Relaxed surfaces of HoPtSi (Pnma)

Miller indices refer to the conventional cell with roughly a = 6.9 Å, b = 4.2 Å, c = 7.4 Å. A slab's termination, or an adsorbate's site, needn't be the most stable one. Unless it was free, the lattice is the bulk crystal's, which may come from another functional.

A (101) slab (8 Ho, 8 Pt and 8 Si atoms), relaxed in RPBE:
24
Lattice="4.3112 0 0 0 10.2892 0 0 0 23.5728" pbc="T T F"
Ho 1.078 4.244 7.725
Ho 3.233 9.461 7.776
Si 3.233 2.253 7.902
Pt 1.078 7.371 8.124
Si 3.233 6.333 8.451
Pt 1.078 1.257 8.556
Si 1.078 9.277 9.738
Pt 3.233 4.189 9.79
Si 1.078 3.176 10.606
Ho 3.233 1.089 10.733
Ho 1.078 6.266 10.792
Pt 3.233 8.45 10.783
Pt 1.078 1.839 12.79
Ho 3.233 4.023 12.781
Ho 1.078 9.2 12.84
Si 3.233 7.113 12.967
Si 3.233 1.013 13.835
Pt 1.078 6.1 13.783
Pt 3.233 9.032 15.017
Si 1.078 3.956 15.122
Pt 3.233 2.919 15.448
Si 1.078 8.036 15.671
Ho 1.078 0.828 15.797
Ho 3.233 6.045 15.848

A (101) slab with H added as an adsorbate (1 H, 16 Ho, 16 Pt and 16 Si atoms), relaxed in RPBE with the first 24 atoms held:
49
Lattice="8.6224 0 0 0 10.2892 0 0 0 23.5728" pbc="T T F"
Ho 1.078 4.244 6.475
Ho 5.389 4.244 6.475
Ho 3.233 9.461 6.526
Ho 7.545 9.461 6.526
Si 3.233 2.253 6.652
Si 7.545 2.253 6.652
Pt 1.078 7.371 6.874
Pt 5.389 7.371 6.874
Si 3.233 6.333 7.201
Si 7.545 6.333 7.201
Pt 1.078 1.257 7.306
Pt 5.389 1.257 7.306
Pt 3.233 4.189 8.54
Pt 7.545 4.189 8.54
Si 1.078 9.277 8.488
Si 5.389 9.277 8.488
Si 1.078 3.176 9.356
Si 5.389 3.176 9.356
Ho 3.233 1.089 9.483
Ho 7.545 1.089 9.483
Ho 1.078 6.266 9.542
Ho 5.389 6.266 9.542
Pt 3.233 8.45 9.533
Pt 7.545 8.45 9.533
Pt 1.078 1.777 11.48
Pt 5.389 1.851 11.533
Ho 3.181 4.04 11.564
Ho 7.597 4.04 11.564
Ho 1.078 9.181 11.589
Ho 5.389 9.211 11.581
Si 3.245 7.125 11.742
Si 7.533 7.125 11.742
Pt 1.078 6.094 12.512
Si 3.235 1.018 12.579
Si 7.543 1.018 12.579
Pt 5.389 6.084 12.557
Pt 3.244 9.049 13.748
Pt 7.534 9.049 13.748
Si 5.389 4.013 13.947
Pt 3.24 2.935 14.172
Pt 7.538 2.935 14.172
Si 1.078 4.068 14.172
Si 5.389 8.018 14.394
Si 1.078 8.089 14.431
Ho 5.389 0.836 14.525
Ho 1.078 0.863 14.511
Ho 3.149 6.09 14.667
Ho 7.629 6.09 14.667
H 1.078 5.111 15.454

A (101) slab with H added as an adsorbate (1 H, 16 Ho, 16 Pt and 16 Si atoms), relaxed in RPBE with the first 24 atoms held:
49
Lattice="8.6224 0 0 0 10.2892 0 0 0 23.5728" pbc="T T F"
Ho 1.078 4.244 6.475
Ho 5.389 4.244 6.475
Ho 3.233 9.461 6.526
Ho 7.545 9.461 6.526
Si 3.233 2.253 6.652
Si 7.545 2.253 6.652
Pt 1.078 7.371 6.874
Pt 5.389 7.371 6.874
Si 3.233 6.333 7.201
Si 7.545 6.333 7.201
Pt 1.078 1.257 7.306
Pt 5.389 1.257 7.306
Pt 3.233 4.189 8.54
Pt 7.545 4.189 8.54
Si 1.078 9.277 8.488
Si 5.389 9.277 8.488
Si 1.078 3.176 9.356
Si 5.389 3.176 9.356
Ho 3.233 1.089 9.483
Ho 7.545 1.089 9.483
Ho 1.078 6.266 9.542
Ho 5.389 6.266 9.542
Pt 3.233 8.45 9.533
Pt 7.545 8.45 9.533
Ho 3.233 4.023 11.504
Ho 7.545 4.008 11.535
Pt 1.086 1.887 11.594
Pt 5.38 1.887 11.594
Ho 1.071 9.211 11.588
Ho 5.395 9.211 11.588
Si 3.233 7.133 11.721
Si 7.545 7.119 11.725
Pt 1.08 6.085 12.521
Pt 5.387 6.085 12.521
Si 3.233 0.962 12.601
Si 7.545 1.013 12.566
Si 1.054 3.877 13.721
Si 5.413 3.877 13.721
Pt 7.545 9.002 13.722
Pt 3.233 9.006 13.756
Pt 3.233 2.886 14.168
Pt 7.545 2.924 14.435
Si 1.072 8.013 14.402
Si 5.395 8.013 14.402
Ho 1.026 0.832 14.6
Ho 5.44 0.832 14.6
Ho 3.233 5.996 14.557
Ho 7.545 5.959 14.576
H 7.545 1.743 15.706

A (101) slab with H added as an adsorbate (1 H, 16 Ho, 16 Pt and 16 Si atoms), relaxed in RPBE with the first 24 atoms held:
49
Lattice="8.6224 0 0 0 10.2892 0 0 0 23.5728" pbc="T T F"
Ho 1.078 4.244 6.475
Ho 5.389 4.244 6.475
Ho 3.233 9.461 6.526
Ho 7.545 9.461 6.526
Si 3.233 2.253 6.652
Si 7.545 2.253 6.652
Pt 1.078 7.371 6.874
Pt 5.389 7.371 6.874
Si 3.233 6.333 7.201
Si 7.545 6.333 7.201
Pt 1.078 1.257 7.306
Pt 5.389 1.257 7.306
Pt 3.233 4.189 8.54
Pt 7.545 4.189 8.54
Si 1.078 9.277 8.488
Si 5.389 9.277 8.488
Si 1.078 3.176 9.356
Si 5.389 3.176 9.356
Ho 3.233 1.089 9.483
Ho 7.545 1.089 9.483
Ho 1.078 6.266 9.542
Ho 5.389 6.266 9.542
Pt 3.233 8.45 9.533
Pt 7.545 8.45 9.533
Pt 1.071 1.821 11.528
Pt 5.396 1.821 11.528
Ho 3.233 4.049 11.53
Ho 7.545 3.998 11.54
Ho 1.073 9.196 11.584
Ho 5.394 9.196 11.584
Si 7.545 7.102 11.735
Si 3.233 7.199 11.813
Si 3.233 1.003 12.536
Pt 1.076 6.071 12.504
Pt 5.391 6.071 12.504
Si 7.545 1 12.602
Pt 7.545 9.012 13.722
Pt 3.233 9.023 13.833
Si 1.071 3.978 13.92
Si 5.395 3.978 13.92
Pt 3.233 2.893 14.13
Pt 7.545 2.874 14.213
Si 1.034 7.958 14.368
Si 5.433 7.958 14.368
Ho 1.096 0.812 14.534
Ho 5.37 0.812 14.534
Ho 3.233 6.008 14.611
Ho 7.545 5.995 14.634
H 3.233 9.947 15.266

A (101) slab with S added as an adsorbate (16 Ho, 16 Pt, 1 S and 16 Si atoms), relaxed in RPBE with the first 24 atoms held:
49
Lattice="8.6224 0 0 0 10.2892 0 0 0 23.5728" pbc="T T F"
Ho 1.078 4.244 6.475
Ho 5.389 4.244 6.475
Ho 3.233 9.461 6.526
Ho 7.545 9.461 6.526
Si 3.233 2.253 6.652
Si 7.545 2.253 6.652
Pt 1.078 7.371 6.874
Pt 5.389 7.371 6.874
Si 3.233 6.333 7.201
Si 7.545 6.333 7.201
Pt 1.078 1.257 7.306
Pt 5.389 1.257 7.306
Pt 3.233 4.189 8.54
Pt 7.545 4.189 8.54
Si 1.078 9.277 8.488
Si 5.389 9.277 8.488
Si 1.078 3.176 9.356
Si 5.389 3.176 9.356
Ho 3.233 1.089 9.483
Ho 7.545 1.089 9.483
Ho 1.078 6.266 9.542
Ho 5.389 6.266 9.542
Pt 3.233 8.45 9.533
Pt 7.545 8.45 9.533
Ho 3.249 4.038 11.516
Ho 7.529 4.038 11.516
Pt 5.389 1.844 11.557
Pt 1.078 1.891 11.564
Ho 1.078 9.2 11.602
Ho 5.389 9.199 11.567
Si 3.239 7.104 11.731
Si 7.539 7.104 11.731
Si 3.232 0.984 12.588
Si 7.546 0.984 12.588
Pt 5.389 6.094 12.56
Pt 1.078 6.157 12.583
Si 1.078 3.884 13.684
Pt 3.237 9.005 13.769
Pt 7.541 9.005 13.769
Si 5.389 3.956 13.866
Pt 3.259 2.9 14.184
Pt 7.519 2.9 14.184
Si 5.389 7.96 14.363
Si 1.078 8.114 14.454
Ho 5.389 0.769 14.556
Ho 1.078 0.895 14.571
Ho 3.14 5.988 14.727
Ho 7.638 5.988 14.727
S 1.078 6.831 16.322

A (101) slab with S added as an adsorbate (16 Ho, 16 Pt, 1 S and 16 Si atoms), relaxed in RPBE with the first 24 atoms held:
49
Lattice="8.6224 0 0 0 10.2892 0 0 0 23.5728" pbc="T T F"
Ho 1.078 4.244 6.475
Ho 5.389 4.244 6.475
Ho 3.233 9.461 6.526
Ho 7.545 9.461 6.526
Si 3.233 2.253 6.652
Si 7.545 2.253 6.652
Pt 1.078 7.371 6.874
Pt 5.389 7.371 6.874
Si 3.233 6.333 7.201
Si 7.545 6.333 7.201
Pt 1.078 1.257 7.306
Pt 5.389 1.257 7.306
Pt 3.233 4.189 8.54
Pt 7.545 4.189 8.54
Si 1.078 9.277 8.488
Si 5.389 9.277 8.488
Si 1.078 3.176 9.356
Si 5.389 3.176 9.356
Ho 3.233 1.089 9.483
Ho 7.545 1.089 9.483
Ho 1.078 6.266 9.542
Ho 5.389 6.266 9.542
Pt 3.233 8.45 9.533
Pt 7.545 8.45 9.533
Ho 3.233 4.006 11.533
Ho 7.545 4.009 11.496
Pt 1.071 1.892 11.599
Pt 5.396 1.892 11.599
Ho 1.08 9.225 11.584
Ho 5.387 9.225 11.584
Si 3.233 7.112 11.722
Si 7.545 7.133 11.72
Pt 1.065 6.078 12.506
Pt 5.402 6.078 12.506
Si 3.233 1.002 12.568
Si 7.544 0.944 12.662
Si 1.087 3.861 13.679
Si 5.379 3.861 13.679
Pt 3.233 8.946 13.661
Pt 7.545 8.967 13.73
Pt 7.545 2.87 14.165
Pt 3.233 3.043 14.388
Si 1.073 7.984 14.37
Si 5.394 7.984 14.37
Ho 3.233 5.97 14.578
Ho 7.545 5.966 14.562
Ho 1.219 0.784 14.732
Ho 5.248 0.784 14.732
S 3.233 1.437 16.328
